Relaxed structures from a DFT study of the Σ37 (610)[001] symmetric tilt grain boundary in CsCl-type RhAl

They can include metastable forms and reference structures, such as a clean host or a free molecule. Learned potentials proposed many of the starting structures, and made any amorphous part.

The cleaved cell (60 Al and 60 Rh atoms, net moment 0.4 μB), relaxed in r2SCAN with forces of up to 0.10 eV/Å left:
120
Lattice="2.9785 0 0 0 18.1178 0 0 0 43.1479" pbc="T T F"
Al 0 7.358 6.515
Rh 1.49 2.761 7.194
Rh 1.49 5.686 7.562
Al 0 16.036 7.89
Rh 1.49 8.593 8.051
Al 0 1.083 8.169
Rh 1.49 11.489 8.598
Al 0 3.981 8.716
Rh 1.49 14.472 8.997
Al 0 6.891 9.217
Rh 1.49 17.456 9.351
Al 0 9.834 9.658
Rh 1.49 2.23 10.004
Al 0 12.72 10.106
Rh 1.49 5.158 10.5
Al 0 15.668 10.644
Rh 1.49 8.09 10.98
Al 0 0.514 11.145
Rh 1.49 11.016 11.453
Al 0 3.452 11.687
Rh 1.49 13.954 11.888
Al 0 6.378 12.182
Rh 1.49 16.916 12.346
Al 0 9.304 12.652
Rh 1.49 1.729 12.912
Al 0 12.242 13.109
Rh 1.49 4.656 13.435
Al 0 15.186 13.572
Rh 1.49 7.577 13.917
Al 0 0.02 14.103
Rh 1.49 10.515 14.366
Al 0 2.951 14.655
Rh 1.49 13.481 14.787
Al 0 5.866 15.162
Rh 1.49 16.421 15.281
Al 0 8.78 15.615
Rh 1.49 1.236 15.854
Al 0 11.757 16.047
Rh 1.49 4.167 16.392
Al 0 14.71 16.528
Rh 1.49 7.06 16.897
Al 0 17.61 17.039
Rh 1.49 9.985 17.279
Al 0 2.482 17.625
Rh 1.49 13.018 17.655
Al 0 5.381 18.208
Rh 1.49 15.924 18.266
Al 0 8.206 18.632
Rh 1.49 0.682 18.752
Al 0 11.254 18.873
Rh 1.49 3.703 19.429
Al 0 14.307 19.614
Rh 1.49 6.508 20.047
Al 0 16.987 20.14
Rh 1.49 9.495 20.19
Al 0 1.932 20.333
Rh 1.49 12.495 20.373
Rh 1.49 0.319 21.646
Al 0 4.828 21.65
Al 0 7.907 21.658
Al 0 10.933 21.662
Rh 1.49 15.347 21.651
Al 0 1.937 22.957
Rh 1.49 12.489 22.956
Rh 1.49 9.491 23.133
Al 0 16.986 23.154
Rh 1.49 6.504 23.26
Al 0 14.308 23.687
Rh 1.49 3.701 23.875
Rh 1.49 0.68 24.534
Al 0 11.244 24.452
Al 0 8.198 24.686
Rh 1.49 15.92 25.035
Al 0 5.381 25.101
Al 0 2.483 25.669
Rh 1.49 13.011 25.671
Rh 1.49 9.981 26.053
Al 0 17.61 26.25
Rh 1.49 7.057 26.424
Al 0 14.708 26.775
Rh 1.49 4.165 26.915
Al 0 11.751 27.275
Rh 1.49 1.234 27.429
Al 0 8.77 27.709
Rh 1.49 16.419 28.011
Al 0 5.856 28.154
Rh 1.49 13.479 28.539
Al 0 2.947 28.638
Rh 1.49 10.514 28.977
Al 0 0.026 29.177
Rh 1.49 7.568 29.412
Al 0 15.198 29.719
Rh 1.49 4.639 29.881
Al 0 12.24 30.208
Rh 1.49 1.729 30.385
Al 0 9.287 30.664
Rh 1.49 16.922 30.919
Al 0 6.343 31.129
Rh 1.49 13.972 31.445
Al 0 3.422 31.637
Rh 1.49 11.019 31.93
Al 0 0.539 32.141
Rh 1.49 8.06 32.341
Al 0 15.703 32.642
Rh 1.49 5.124 32.801
Al 0 12.752 33.135
Rh 1.49 2.234 33.421
Al 0 9.755 33.608
Rh 1.49 17.408 33.807
Al 0 6.843 34.104
Rh 1.49 14.513 34.419
Al 0 3.977 34.641
Rh 1.49 11.555 34.92
Al 0 1.003 35.114
Rh 1.49 8.584 35.257
Rh 1.49 5.651 35.628
Al 0 16.26 35.633
Al 0 13.247 35.948
Al 0 10.104 36.394
Rh 1.49 17.91 36.633
